Relaxed structures from a DFT study of P on C's site in B4C (Cm)

They can include metastable forms and reference structures, such as a clean host or a free molecule. Learned potentials proposed many of the starting structures, and made any amorphous part.

A periodic cell (B96C23P, atomic moments summing to 0.6 μB), relaxed in r2SCAN:
120
Lattice="-4.8622 0 8.8409 -8.7521 -5.594 -0.0004 8.7521 -5.594 0.0004" pbc="T T T"
B -4.394 -8.378 0.019
B 0.004 -5.594 0.002
B -4.393 -2.809 0.019
B 0.832 -9.746 0.502
B -3.481 -6.962 0.509
B 0.875 -7.026 0.529
B 5.223 -6.954 0.54
B -3.477 -4.224 0.51
B 0.873 -4.16 0.53
B 5.226 -4.232 0.54
B 0.834 -1.44 0.501
B -2.02 -9.295 1.331
B -1.984 -7.501 1.331
B -6.424 -6.491 1.313
B -6.422 -4.699 1.311
B -1.981 -3.684 1.333
B -2.019 -1.893 1.327
B -0.621 -10.277 1.398
B 3.798 -7.495 1.447
B -0.568 -6.502 1.434
B 2.382 -6.498 1.354
B -0.568 -4.683 1.432
B 2.382 -4.691 1.353
B -0.622 -0.909 1.4
B -4.952 -7.425 1.467
B -4.948 -3.763 1.469
B 3.798 -3.691 1.45
B 0.886 -9.743 2.237
B 0.888 -1.443 2.237
B 0.942 -7.013 2.276
B 5.31 -6.972 2.282
B -3.379 -6.946 2.266
B -3.376 -4.239 2.265
B 0.94 -4.174 2.277
B 5.312 -4.214 2.283
B -7.103 -5.594 2.672
B -2.55 -8.391 2.796
B 1.821 -5.593 2.797
B -2.548 -2.794 2.794
B -4.345 -8.393 2.926
B -8.809 -5.594 2.865
B -4.47 -5.595 2.893
B 0.028 -5.594 2.919
B -4.343 -2.794 2.923
C 1.07 -8.392 3.097
C -3.044 -5.592 3.06
C 5.447 -5.593 3.104
C 1.07 -2.796 3.097
B -0.271 -8.383 3.578
B 4.105 -5.594 3.574
B -0.27 -2.803 3.581
P -5.904 -5.595 4.005
C -1.605 -8.387 4.09
C 2.77 -5.593 4.088
C -1.604 -2.797 4.09
C -5.056 -8.436 4.422
B 1.933 -8.353 4.426
C -9.467 -5.592 4.385
B -2.396 -5.595 4.439
C -0.669 -5.592 4.43
B 6.314 -5.594 4.427
B 1.933 -2.835 4.426
C -5.056 -2.747 4.421
B -1.559 -9.75 4.949
B -1.556 -1.437 4.948
B -5.893 -7.102 5.005
B -1.54 -7.03 4.964
B 2.818 -6.935 4.958
B 2.821 -4.252 4.958
B -1.543 -4.157 4.965
B -5.888 -4.085 5.004
B -4.421 -9.319 5.791
B -4.396 -7.526 5.793
B -8.796 -6.497 5.763
B -0.04 -6.49 5.792
B -8.795 -4.694 5.76
B -0.039 -4.699 5.79
B -4.396 -3.664 5.796
B -4.42 -1.871 5.788
B -2.996 -10.285 5.862
B -7.375 -7.504 5.865
B 1.375 -7.467 5.867
B -2.996 -6.503 5.861
B -2.996 -4.684 5.858
B -7.374 -3.682 5.865
B 1.375 -3.719 5.868
B -2.996 -0.9 5.864
B -1.48 -9.765 6.697
B -5.856 -6.989 6.718
B -1.481 -7.017 6.709
B 2.882 -6.958 6.707
B -5.855 -4.198 6.716
B -1.483 -4.17 6.71
B 2.882 -4.229 6.706
B -1.48 -1.421 6.697
B -4.987 -8.405 7.227
B -9.355 -5.592 7.21
B -0.609 -5.592 7.23
B -4.987 -2.782 7.227
B -6.79 -8.405 7.336
B -11.158 -5.593 7.32
B -2.403 -5.594 7.334
B -6.789 -2.784 7.336
C -1.36 -8.398 7.53
C -5.721 -5.594 7.512
C 2.98 -5.593 7.521
C -1.361 -2.788 7.532
B -2.703 -8.387 8.002
B -7.064 -5.593 7.991
B -2.705 -2.798 8.002
B 1.655 -5.594 8.057
C -4.043 -8.385 8.506
C -8.402 -5.591 8.495
C 0.308 -5.592 8.535
C -4.044 -2.8 8.506
C -7.519 -8.393 8.813
C -11.908 -5.591 8.791
C -3.124 -5.592 8.823
B 3.857 -5.595 8.822
C -7.519 -2.791 8.813

A periodic cell (B96C23P, charge +1), relaxed in r2SCAN:
120
Lattice="-4.8622 0 8.8409 -8.7521 -5.594 -0.0004 8.7521 -5.594 0.0004" pbc="T T T"
B -0.008 -5.594 0.003
B 0.866 -9.749 0.508
B -3.516 -6.975 0.496
B 0.869 -7.031 0.522
B 5.251 -6.943 0.513
B -3.512 -4.212 0.496
B 0.866 -4.156 0.522
B 5.252 -4.243 0.512
B 0.869 -1.435 0.507
B -1.999 -9.309 1.327
B -1.999 -7.515 1.329
B -6.376 -6.496 1.337
B 2.374 -6.489 1.334
B -6.377 -4.692 1.336
B 2.374 -4.701 1.331
B -1.999 -3.675 1.333
B -1.998 -1.881 1.327
B -0.584 -10.282 1.403
B -4.973 -7.515 1.404
B 3.797 -7.454 1.408
B -0.578 -6.504 1.439
B -0.578 -4.682 1.437
B -4.972 -3.668 1.407
B 3.796 -3.731 1.41
B -0.584 -0.903 1.405
B -3.475 -7.109 2.202
B -3.475 -4.079 2.205
B 0.923 -1.424 2.25
B 0.92 -9.762 2.251
B 0.947 -7.019 2.27
B 5.317 -6.946 2.26
B 0.946 -4.168 2.27
B 5.318 -4.241 2.258
B -2.555 -8.429 2.779
B -6.99 -5.592 2.759
B 1.827 -5.592 2.783
B -2.555 -2.757 2.781
B -4.373 -8.436 2.877
B -8.762 -5.593 2.87
B 0.047 -5.593 2.915
B -4.374 -2.751 2.879
C 1.071 -8.395 3.093
C 5.453 -5.593 3.092
C 1.071 -2.792 3.092
P -3.363 -5.595 3.161
B -0.273 -8.402 3.562
B 4.111 -5.593 3.567
B -0.272 -2.783 3.562
C -1.61 -8.394 4.076
C -6.231 -5.592 4.1
C 2.773 -5.592 4.076
C -1.609 -2.789 4.077
B -4.843 -5.602 4.196
C -5.087 -8.411 4.366
B 1.944 -8.384 4.408
C -9.452 -5.591 4.38
C -0.616 -5.592 4.435
B 6.323 -5.593 4.411
C -5.086 -2.773 4.369
B 1.943 -2.805 4.406
B -2.246 -5.592 4.55
B -1.554 -9.756 4.938
B 2.823 -6.953 4.937
B 2.825 -4.233 4.936
B -1.552 -1.428 4.938
B -1.503 -7.067 4.979
B -5.975 -6.949 4.956
B -5.969 -4.238 4.956
B -1.506 -4.118 4.979
B -4.415 -9.272 5.735
B -4.425 -7.441 5.728
B -4.424 -3.746 5.734
B -4.415 -1.914 5.735
B -3 -10.273 5.839
B -8.803 -6.494 5.763
B -0.009 -6.502 5.788
B -8.803 -4.693 5.761
B -0.009 -4.686 5.785
B -2.999 -0.91 5.841
B -7.388 -7.487 5.87
B 1.394 -7.485 5.858
B -2.947 -6.494 5.888
B -2.948 -4.688 5.886
B -7.387 -3.697 5.872
B 1.395 -3.699 5.859
B -5.833 -9.804 6.68
B -1.487 -9.766 6.688
B -5.879 -6.97 6.707
B -1.454 -7.023 6.717
B 2.917 -6.974 6.683
B -5.877 -4.214 6.707
B -1.455 -4.162 6.716
B -1.486 -1.419 6.686
B -4.974 -8.37 7.2
B -9.366 -5.592 7.205
B -0.577 -5.592 7.224
B -4.976 -2.812 7.203
B -6.77 -8.404 7.324
B -11.164 -5.593 7.315
B -6.772 -2.782 7.325
B -2.377 -5.593 7.354
C -1.353 -8.395 7.514
C -5.738 -5.593 7.52
C 3.041 -5.591 7.486
C -1.353 -2.791 7.514
B -2.694 -8.396 7.998
B -7.084 -5.593 7.992
B 1.705 -5.589 7.987
B -2.694 -2.791 7.997
C -4.036 -8.382 8.491
C -8.422 -5.592 8.504
C 0.37 -5.592 8.498
C -4.035 -2.802 8.493
C -7.506 -8.404 8.801
B -0.49 -8.375 8.824
C -11.885 -5.591 8.803
C -3.134 -5.593 8.82
B 3.89 -5.593 8.82
C -7.505 -2.78 8.802
B -0.491 -2.813 8.824

A periodic cell (B96C23P, charge -1), relaxed in r2SCAN:
120
Lattice="-4.8622 0 8.8409 -8.7521 -5.594 -0.0004 8.7521 -5.594 0.0004" pbc="T T T"
B -0.015 -5.59 -0.001
B 0.86 -9.742 0.495
B -3.516 -6.984 0.501
B 0.865 -7.028 0.514
B 5.26 -6.94 0.495
B 5.265 -4.251 0.489
B -3.515 -4.218 0.49
B 0.862 -4.155 0.517
B 0.876 -1.431 0.508
B -1.994 -9.313 1.318
B -2.001 -7.516 1.327
B -6.369 -6.492 1.345
B 2.374 -6.487 1.325
B -6.377 -4.686 1.328
B 2.375 -4.703 1.32
B -2.007 -3.684 1.329
B -1.997 -1.887 1.32
B -0.583 -10.284 1.395
B -4.967 -7.529 1.405
B 3.801 -7.451 1.397
B -0.578 -6.501 1.435
B -0.579 -4.681 1.434
B -4.974 -3.664 1.399
B 3.807 -3.744 1.393
B -0.58 -0.905 1.403
B 0.918 -9.757 2.24
B -3.475 -7.115 2.202
B 5.316 -6.951 2.25
B 5.326 -4.251 2.24
B -3.487 -4.096 2.203
B 0.947 -7.013 2.262
B 0.947 -4.163 2.266
B 0.932 -1.418 2.252
B -2.554 -8.437 2.769
B -6.969 -5.57 2.766
B 1.829 -5.59 2.775
B -2.559 -2.767 2.772
B -4.37 -8.463 2.875
B -8.753 -5.591 2.863
B 0.044 -5.589 2.907
B -4.376 -2.758 2.873
C 1.065 -8.388 3.089
C 5.449 -5.599 3.086
C 1.078 -2.79 3.092
P -3.437 -5.609 3.173
B -0.275 -8.398 3.565
B 4.11 -5.574 3.575
B -0.262 -2.788 3.565
C -1.613 -8.399 4.075
C -6.263 -5.559 4.126
C 2.771 -5.594 4.068
C -1.606 -2.789 4.067
C -5.041 -8.454 4.364
B -6.786 -8.359 4.419
B 1.939 -8.389 4.413
B -4.828 -5.796 4.354
C -9.457 -5.594 4.376
C -0.622 -5.587 4.421
B 6.318 -5.596 4.408
C -5.078 -2.79 4.37
B -2.253 -5.58 4.521
B -1.561 -9.762 4.939
B 2.825 -6.957 4.929
B -5.973 -4.244 4.949
B 2.859 -4.226 4.934
B -1.563 -1.432 4.93
B -1.533 -7.062 4.975
B -6.149 -6.825 5.004
B -1.512 -4.12 4.973
B -4.483 -7.232 5.57
B -4.422 -3.743 5.722
B -4.421 -1.907 5.736
B -3.01 -10.28 5.846
B -4.427 -9.298 5.769
B -8.821 -6.512 5.756
B -0.01 -6.498 5.785
B -8.801 -4.7 5.759
B 0.005 -4.699 5.783
B -3.007 -0.911 5.837
B -7.432 -7.532 5.864
B 1.394 -7.473 5.861
B -2.954 -6.482 5.879
B -2.945 -4.679 5.87
B -7.384 -3.688 5.87
B 1.396 -3.732 5.869
B -1.485 -9.774 6.682
B -5.938 -6.961 6.712
B -1.443 -7.021 6.702
B 2.916 -6.968 6.675
B -5.875 -4.208 6.697
B -1.445 -4.165 6.702
B 2.901 -4.226 6.672
B -1.499 -1.423 6.68
B -4.957 -8.373 7.15
B -9.368 -5.603 7.2
B -0.588 -5.597 7.217
B -4.968 -2.808 7.184
B -6.748 -8.39 7.336
B -11.164 -5.597 7.311
B -2.391 -5.596 7.335
B -6.771 -2.786 7.319
C -1.358 -8.399 7.504
C -5.75 -5.572 7.53
C 3.065 -5.602 7.485
C -1.353 -2.793 7.508
B 1.687 -5.558 7.848
B -2.714 -8.39 7.951
B -7.089 -5.638 7.992
B -2.694 -2.801 7.986
C -4.044 -8.37 8.477
C -8.43 -5.604 8.502
C 0.383 -5.598 8.474
C -4.032 -2.799 8.488
C -7.495 -8.409 8.797
B -0.494 -8.376 8.817
C -11.883 -5.588 8.802
C -3.137 -5.593 8.81
B 3.889 -5.595 8.815
C -7.502 -2.781 8.796
B -0.486 -2.817 8.818

A periodic cell (B96C23P, atomic moments summing to 0.6 μB), relaxed in r2SCAN:
120
Lattice="-4.8622 0 8.8409 -8.7521 -5.594 -0.0004 8.7521 -5.594 0.0004" pbc="T T T"
B -0.01 -5.594 0.001
B 0.867 -9.749 0.507
B -3.512 -6.976 0.498
B 0.869 -7.029 0.519
B 5.257 -6.942 0.508
B -3.511 -4.21 0.497
B 0.866 -4.156 0.519
B 5.259 -4.244 0.507
B 0.871 -1.435 0.507
B -1.995 -9.308 1.328
B -1.999 -7.514 1.33
B -6.372 -6.495 1.34
B 2.375 -6.488 1.332
B -6.373 -4.692 1.337
B 2.375 -4.701 1.329
B -2 -3.676 1.331
B -1.995 -1.881 1.327
B -0.581 -10.283 1.403
B -4.97 -7.519 1.404
B 3.801 -7.451 1.404
B -0.576 -6.502 1.437
B -0.577 -4.681 1.434
B -4.97 -3.665 1.407
B 3.801 -3.734 1.406
B -0.581 -0.903 1.406
B -3.474 -7.106 2.202
B -3.474 -4.081 2.203
B 0.925 -9.764 2.251
B 0.947 -7.017 2.268
B 5.318 -6.946 2.257
B 0.946 -4.167 2.268
B 5.32 -4.241 2.256
B 0.927 -1.421 2.251
B -2.554 -8.428 2.778
B -6.971 -5.591 2.767
B 1.828 -5.592 2.781
B -2.555 -2.759 2.78
B -4.374 -8.436 2.878
B -8.753 -5.593 2.87
B 0.045 -5.593 2.912
B -4.374 -2.752 2.879
C 1.07 -8.393 3.092
C 5.452 -5.593 3.091
C 1.071 -2.793 3.091
P -3.399 -5.593 3.163
B -0.271 -8.399 3.566
B 4.111 -5.592 3.57
B -0.271 -2.785 3.563
C -1.609 -8.394 4.077
C -6.243 -5.592 4.118
C 2.773 -5.592 4.074
C -1.608 -2.789 4.077
B -4.814 -5.604 4.301
C -5.079 -8.404 4.373
B 1.943 -8.392 4.414
C -9.452 -5.591 4.381
C -0.615 -5.591 4.432
B 6.322 -5.593 4.412
C -5.078 -2.782 4.373
B 1.942 -2.795 4.415
B -2.246 -5.591 4.536
B -1.556 -9.757 4.939
B 2.827 -6.958 4.935
B 2.831 -4.227 4.935
B -1.554 -1.428 4.938
B -1.51 -7.064 4.981
B -6.005 -6.922 4.962
B -5.995 -4.263 4.961
B -1.511 -4.122 4.98
B -4.419 -9.276 5.746
B -4.432 -7.423 5.715
B -4.428 -3.758 5.722
B -4.419 -1.91 5.744
B -3.003 -10.274 5.842
B -8.805 -6.497 5.764
B -0.003 -6.497 5.792
B -8.804 -4.691 5.762
B -0.001 -4.693 5.789
B -3.003 -0.91 5.842
B -7.396 -7.501 5.867
B 1.396 -7.475 5.862
B -2.95 -6.496 5.885
B -2.948 -4.687 5.883
B -7.392 -3.687 5.87
B 1.396 -3.71 5.864
B -1.489 -9.767 6.687
B -5.888 -6.972 6.706
B -1.446 -7.02 6.712
B 2.913 -6.97 6.679
B -5.885 -4.213 6.706
B -1.447 -4.165 6.713
B 2.914 -4.215 6.679
B -1.489 -1.419 6.686
B -4.97 -8.374 7.189
B -9.368 -5.593 7.205
B -0.578 -5.592 7.224
B -4.971 -2.811 7.19
B -6.769 -8.402 7.324
B -11.165 -5.593 7.315
B -2.384 -5.593 7.345
B -6.77 -2.785 7.324
C -1.352 -8.395 7.513
C -5.745 -5.593 7.525
C 3.048 -5.593 7.486
C -1.352 -2.791 7.513
B 1.698 -5.593 7.944
B -2.695 -8.391 7.988
B -7.088 -5.593 7.995
B -2.695 -2.796 7.988
C -4.035 -8.382 8.489
C -8.427 -5.592 8.504
C 0.374 -5.593 8.495
C -4.035 -2.802 8.489
C -7.501 -8.406 8.801
B -0.488 -8.374 8.823
C -11.885 -5.591 8.803
C -3.133 -5.592 8.816
B 3.889 -5.594 8.82
C -7.5 -2.777 8.802
B -0.488 -2.813 8.823

A periodic cell (B96C23P, charge -1), relaxed in r2SCAN:
120
Lattice="-4.8622 0 8.8409 -8.7521 -5.594 -0.0004 8.7521 -5.594 0.0004" pbc="T T T"
B -4.367 -8.394 0.001
B 0.885 -9.742 0.491
B 0.854 -7.022 0.512
B 5.253 -6.961 0.516
B -3.492 -6.942 0.526
B -3.494 -4.255 0.519
B 0.845 -4.176 0.518
B 5.249 -4.234 0.522
B 0.886 -1.437 0.502
B -2 -9.29 1.348
B -2.005 -7.493 1.338
B -6.349 -6.495 1.311
B 2.368 -6.498 1.342
B -6.347 -4.688 1.302
B 2.368 -4.702 1.341
B -1.994 -1.902 1.347
B -0.556 -10.266 1.394
B -4.94 -7.485 1.412
B 3.799 -7.486 1.409
B -0.592 -6.507 1.429
B -0.592 -4.693 1.43
B -4.936 -3.7 1.406
B -2 -3.704 1.352
B 3.796 -3.704 1.426
B -0.558 -0.914 1.4
B 0.983 -9.748 2.222
B 0.981 -1.431 2.235
B -3.447 -6.97 2.267
B 0.926 -7.022 2.274
B 5.306 -6.969 2.26
B -3.44 -4.215 2.269
B 0.929 -4.178 2.269
B 5.307 -4.22 2.263
B -6.883 -5.587 2.741
B -2.582 -8.377 2.776
B -8.632 -5.585 2.753
B 1.815 -5.599 2.793
B -2.567 -2.794 2.791
B -4.374 -8.397 2.891
B 0.013 -5.597 2.9
B -4.366 -2.792 2.886
C 5.396 -5.595 3.047
C 1.032 -8.411 3.111
C -3.31 -5.591 3.098
C 1.051 -2.79 3.094
B -0.322 -8.395 3.6
B -4.646 -5.601 3.585
B -0.293 -2.783 3.58
B 4.114 -5.62 3.668
C -1.674 -8.337 4.078
C -5.99 -5.593 4.08
C 2.743 -5.6 4.097
C -1.628 -2.796 4.093
C -5.1 -8.395 4.388
B 1.927 -8.396 4.431
B -2.439 -5.582 4.419
C -0.703 -5.592 4.396
B 6.145 -5.59 4.441
C -5.09 -2.787 4.38
B 1.92 -2.809 4.426
P -9.296 -5.433 4.482
B -1.761 -9.688 4.93
B -5.961 -6.964 4.947
B -1.579 -7.006 4.943
B -5.901 -4.221 4.95
B -1.557 -4.16 4.947
B 2.798 -4.245 4.949
B 2.797 -6.956 4.95
B -1.612 -1.441 4.971
B -3.076 -10.284 5.85
B -4.461 -9.287 5.768
B -4.446 -7.489 5.753
B -0.064 -6.505 5.772
B -2.995 -4.676 5.849
B -0.056 -4.708 5.769
B -4.392 -3.672 5.759
B -4.439 -1.889 5.757
B -7.384 -7.553 5.9
B 1.37 -7.491 5.862
B -8.801 -6.627 5.94
B -3.019 -6.493 5.853
B -7.286 -3.688 5.927
B 1.374 -3.735 5.864
B -3.07 -0.894 5.852
B -8.373 -4.916 6.181
B -10.148 -4.186 6.644
B -5.866 -6.951 6.695
B -1.5 -7.02 6.692
B 2.887 -6.966 6.696
B -5.76 -4.214 6.697
B -1.49 -4.18 6.697
B 2.881 -4.221 6.698
B -1.529 -1.439 6.735
B -4.993 -8.382 7.207
B -0.625 -5.601 7.216
B -4.951 -2.786 7.204
B -6.774 -8.402 7.341
B -11.213 -5.594 7.312
B -9.467 -5.633 7.349
B -2.427 -5.599 7.326
B -6.729 -2.786 7.344
C -1.336 -8.405 7.496
C -5.802 -5.577 7.495
C 3.02 -5.594 7.514
B -7.321 -5.476 7.529
C -1.363 -2.827 7.536
B -2.68 -8.414 7.966
B 1.675 -5.593 7.986
B -2.694 -2.817 8.018
C -4.022 -8.38 8.479
C 0.338 -5.596 8.496
C -4.032 -2.801 8.507
C -8.438 -5.613 8.554
C -7.503 -8.384 8.82
C -11.89 -5.59 8.791
B -4.957 -5.604 8.822
C -3.166 -5.597 8.81
B 3.892 -5.593 8.823
B -9.224 -2.804 8.825
C -7.484 -2.809 8.82

A periodic cell (B252C62P, charge +1), relaxed in r2SCAN:
315
Lattice="1.4589 0 13.2618 -10.6971 -8.391 -4.4211 10.6971 -8.391 4.4211" pbc="T T T"
B -8.273 -9.295 -3.139
B -8.273 -7.487 -3.139
B -5.369 -9.765 -2.156
B -5.37 -7.016 -2.155
B -8.812 -8.391 -1.708
B -4.497 -11.188 -1.635
B -4.497 -5.595 -1.635
B -6.296 -11.184 -1.526
B -6.296 -5.597 -1.526
C -5.244 -8.391 -1.329
B -2.212 -11.183 -0.852
B -2.212 -5.599 -0.851
B -6.582 -8.391 -0.845
C -7.934 -8.391 -0.36
C -3.55 -11.188 -0.344
C -3.55 -5.594 -0.344
C -2.64 -13.983 -0.029
B -4.373 -8.391 -0.008
C -2.641 -8.392 -0.03
C -2.64 -2.8 -0.029
B 0.91 -15.336 0.457
B 0.872 -12.622 0.516
B -3.501 -12.546 0.519
B -7.887 -9.751 0.518
B -3.502 -9.827 0.518
B 0.872 -9.751 0.524
B -7.888 -7.031 0.519
B -3.501 -6.955 0.517
B 0.871 -7.031 0.525
B -3.502 -4.236 0.519
B 0.874 -4.16 0.515
B 0.91 -1.446 0.458
B -0.539 -15.857 1.342
B -1.983 -14.883 1.33
B -1.991 -13.08 1.337
B 2.384 -12.091 1.34
B -6.37 -10.285 1.334
B 2.381 -10.289 1.344
B -1.993 -9.292 1.338
B -1.992 -7.491 1.338
B -6.37 -6.497 1.334
B 2.381 -6.493 1.345
B 2.384 -4.691 1.34
B -1.991 -3.702 1.337
B -1.983 -1.899 1.329
B -0.539 -0.926 1.341
B -0.571 -12.096 1.426
B -0.572 -10.28 1.431
B -4.946 -9.3 1.423
B -4.946 -7.483 1.424
B -0.573 -6.503 1.431
B -0.571 -4.686 1.427
B 1.003 -15.339 2.192
B 1.002 -1.442 2.193
B -3.427 -12.559 2.268
B 0.942 -12.61 2.267
B 5.324 -12.564 2.27
B -7.8 -9.768 2.272
B -3.429 -9.813 2.266
B 0.946 -9.767 2.272
B 5.32 -9.814 2.278
B -7.8 -7.014 2.273
B -3.429 -6.969 2.265
B 0.945 -7.015 2.273
B 5.321 -6.968 2.277
B -3.428 -4.223 2.269
B 0.943 -4.171 2.266
B 5.323 -4.218 2.271
B -2.551 -13.98 2.783
B 1.821 -11.191 2.789
B -2.554 -8.391 2.784
B 6.199 -8.391 2.792
B 1.821 -5.591 2.789
B -2.551 -2.803 2.783
B 0.023 -11.188 2.902
B -4.35 -8.391 2.893
B 4.4 -8.391 2.909
B 0.023 -5.593 2.902
C 1.067 -14.005 3.082
C -3.296 -11.186 3.093
C 5.453 -11.191 3.099
C -7.683 -8.391 3.095
C 1.077 -8.391 3.097
C -3.296 -5.596 3.093
C 5.453 -5.591 3.099
C 1.067 -2.777 3.082
B -0.277 -13.946 3.562
B -4.638 -11.187 3.569
B 4.109 -11.188 3.572
B -9.016 -8.391 3.598
B -0.267 -8.391 3.57
B 8.491 -8.391 3.554
B -4.638 -5.595 3.569
B 4.109 -5.595 3.572
B -0.277 -2.836 3.562
C -1.615 -13.956 4.09
C -5.977 -11.191 4.073
C 2.77 -11.187 4.077
C -1.606 -8.391 4.075
C 7.156 -8.391 4.077
C -5.977 -5.591 4.073
C 2.77 -5.595 4.077
C -1.615 -2.826 4.09
B 1.935 -13.986 4.417
C 3.671 -13.989 4.387
B -2.434 -11.176 4.418
C -0.697 -11.181 4.395
B 6.323 -11.189 4.418
B -6.801 -8.39 4.409
C -5.069 -8.392 4.381
B 1.946 -8.39 4.418
C 3.68 -8.392 4.396
B -2.434 -5.605 4.418
C -0.697 -5.602 4.395
B 6.323 -5.593 4.418
B 1.935 -2.796 4.417
C 3.671 -2.794 4.387
B -1.56 -12.597 4.947
B 2.818 -12.548 4.936
B -5.927 -9.828 4.931
B 2.819 -9.827 4.943
B 7.2 -9.751 4.939
B -1.556 -9.746 4.941
B -5.926 -6.954 4.93
B -1.557 -7.036 4.942
B 2.82 -6.955 4.942
B 7.199 -7.031 4.94
B -1.559 -4.185 4.946
B 2.818 -4.234 4.936
B -4.418 -9.29 5.75
B -4.418 -7.493 5.749
B 4.329 -13.085 5.754
B -0.047 -12.081 5.765
B 5.753 -12.099 5.848
B -2.999 -10.272 5.849
B -0.046 -10.282 5.761
B -7.371 -9.303 5.838
B 4.33 -9.291 5.763
B -7.371 -7.48 5.838
B 4.33 -7.491 5.763
B -3 -6.51 5.849
B -0.046 -6.5 5.761
B -0.046 -4.701 5.765
B 5.753 -4.684 5.849
B 4.329 -3.697 5.755
B -0.038 -15.817 5.89
B 1.388 -14.869 5.883
B 1.377 -13.066 5.851
B -3.003 -12.089 5.855
B 5.754 -10.28 5.851
B 1.376 -9.299 5.85
B 1.376 -7.483 5.851
B 5.754 -6.502 5.85
B -3.003 -4.693 5.855
B 1.377 -3.717 5.851
B 1.388 -1.913 5.883
B -0.038 -0.964 5.889
B -1.486 -12.599 6.694
B 2.899 -12.556 6.687
B -5.85 -9.814 6.677
B -1.482 -9.761 6.689
B 2.891 -9.813 6.691
B 7.275 -9.769 6.688
B -5.849 -6.968 6.676
B -1.482 -7.021 6.691
B 2.892 -6.969 6.69
B 7.274 -7.013 6.689
B -1.485 -4.182 6.693
B 2.898 -4.226 6.688
B 10.838 -8.391 7.08
B 3.774 -13.981 7.204
B -0.607 -11.181 7.209
B -4.975 -8.391 7.194
B 3.76 -8.391 7.21
B -0.607 -5.601 7.209
B 3.774 -2.801 7.204
B 1.982 -13.971 7.328
B -2.403 -11.181 7.322
B 6.348 -11.188 7.322
B -6.765 -8.391 7.29
B 1.967 -8.39 7.321
B -2.403 -5.6 7.321
B 6.348 -5.593 7.322
B 1.982 -2.811 7.328
C -1.375 -13.965 7.538
C -5.713 -11.183 7.508
C 3.022 -11.186 7.516
C -1.349 -8.391 7.518
C 7.359 -8.391 7.513
C -5.713 -5.6 7.508
C 3.022 -5.596 7.516
C -1.375 -2.817 7.538
B 1.679 -11.181 7.994
B -2.693 -8.391 7.989
B 6.009 -8.391 7.973
B 1.679 -5.601 7.994
C 0.34 -11.184 8.499
C -4.032 -8.391 8.49
C 4.693 -8.391 8.514
C 0.34 -5.598 8.499
P 10.082 -8.391 8.744
B -0.488 -13.976 8.845
C 1.246 -13.98 8.81
B -4.849 -11.189 8.831
C -3.121 -11.189 8.812
B 3.889 -11.188 8.839
C 5.623 -11.186 8.817
B -9.211 -8.391 8.775
C -7.478 -8.391 8.762
B -0.484 -8.39 8.84
C 1.249 -8.392 8.815
B -4.849 -5.592 8.831
C -3.121 -5.594 8.812
B 3.889 -5.593 8.839
C 5.623 -5.596 8.817
B -0.488 -2.804 8.845
C 1.246 -2.803 8.81
B 8.141 -8.391 8.883
B 0.387 -15.412 9.367
B -3.988 -12.624 9.365
B 4.763 -12.624 9.361
B 0.387 -12.542 9.361
B 9.053 -9.909 9.424
B -3.975 -9.752 9.354
B 0.388 -9.825 9.364
B 4.753 -9.753 9.369
B -3.976 -7.03 9.355
B 0.389 -6.957 9.363
B 4.752 -7.029 9.37
B 9.054 -6.873 9.423
B -3.987 -4.159 9.364
B 0.386 -4.24 9.361
B 4.764 -4.158 9.36
B 0.388 -1.37 9.367
B 1.9 -14.881 10.176
B 1.896 -13.082 10.174
B -2.477 -12.088 10.181
B 6.271 -12.091 10.187
B -2.473 -10.288 10.18
B 6.25 -10.294 10.199
B 1.896 -9.292 10.184
B 1.896 -7.49 10.184
B -2.473 -6.494 10.18
B 6.25 -6.488 10.199
B -2.476 -4.694 10.181
B 6.271 -4.691 10.186
B 1.895 -3.701 10.174
B 1.9 -1.901 10.176
B -1.059 -14.889 10.273
B -1.055 -13.072 10.276
B 3.317 -12.1 10.269
B -5.413 -10.281 10.252
B 3.312 -10.283 10.275
B -1.054 -9.3 10.272
B 7.653 -9.304 10.317
B -1.054 -7.482 10.272
B 7.653 -7.478 10.318
B -5.413 -6.501 10.251
B 3.312 -6.499 10.275
B 3.317 -4.682 10.27
B -1.055 -3.71 10.276
B -1.058 -1.894 10.274
B 0.46 -15.4 11.104
B 0.463 -12.558 11.109
B 4.834 -12.614 11.11
B 0.461 -9.812 11.113
B 4.823 -9.768 11.12
B 0.461 -6.97 11.112
B 4.822 -7.014 11.121
B 0.462 -4.224 11.11
B 4.835 -4.168 11.109
B 0.461 -1.382 11.103
B 9.18 -9.83 11.16
B 9.18 -6.952 11.159
B 1.339 -13.979 11.618
B 5.699 -11.192 11.636
B 1.335 -8.391 11.63
B 5.699 -5.59 11.636
B 1.339 -2.804 11.618
B -0.457 -13.981 11.742
B 3.906 -11.192 11.745
B -0.461 -8.391 11.741
B 10.072 -8.391 11.683
B 3.906 -5.589 11.745
B -0.457 -2.8 11.742
B 8.269 -8.391 11.783
C 0.591 -11.187 11.937
C 4.96 -8.391 11.944
C 0.591 -5.596 11.937
B 3.639 -13.966 12.387
B 7.983 -11.213 12.445
B 3.617 -8.391 12.42
B 7.983 -5.569 12.445
B 3.639 -2.816 12.387
C 2.3 -13.966 12.891
C 6.642 -11.185 12.928
C 2.279 -8.391 12.924
C 11.034 -8.391 12.945
C 6.642 -5.597 12.928
C 2.3 -2.816 12.891
C 3.189 -11.188 13.237
C 3.189 -5.595 13.237
B 1.457 -11.184 13.259
B 5.825 -8.39 13.27
C 7.556 -8.391 13.253
B 1.457 -5.596 13.259
B 6.698 -9.827 13.794
B 6.699 -6.955 13.794
B 8.214 -9.293 14.609
B 8.214 -7.489 14.609
B 5.267 -13.079 14.689
B 5.259 -9.3 14.701
B 5.259 -7.482 14.702
B 5.266 -3.703 14.688
C 11.29 -8.391 16.327
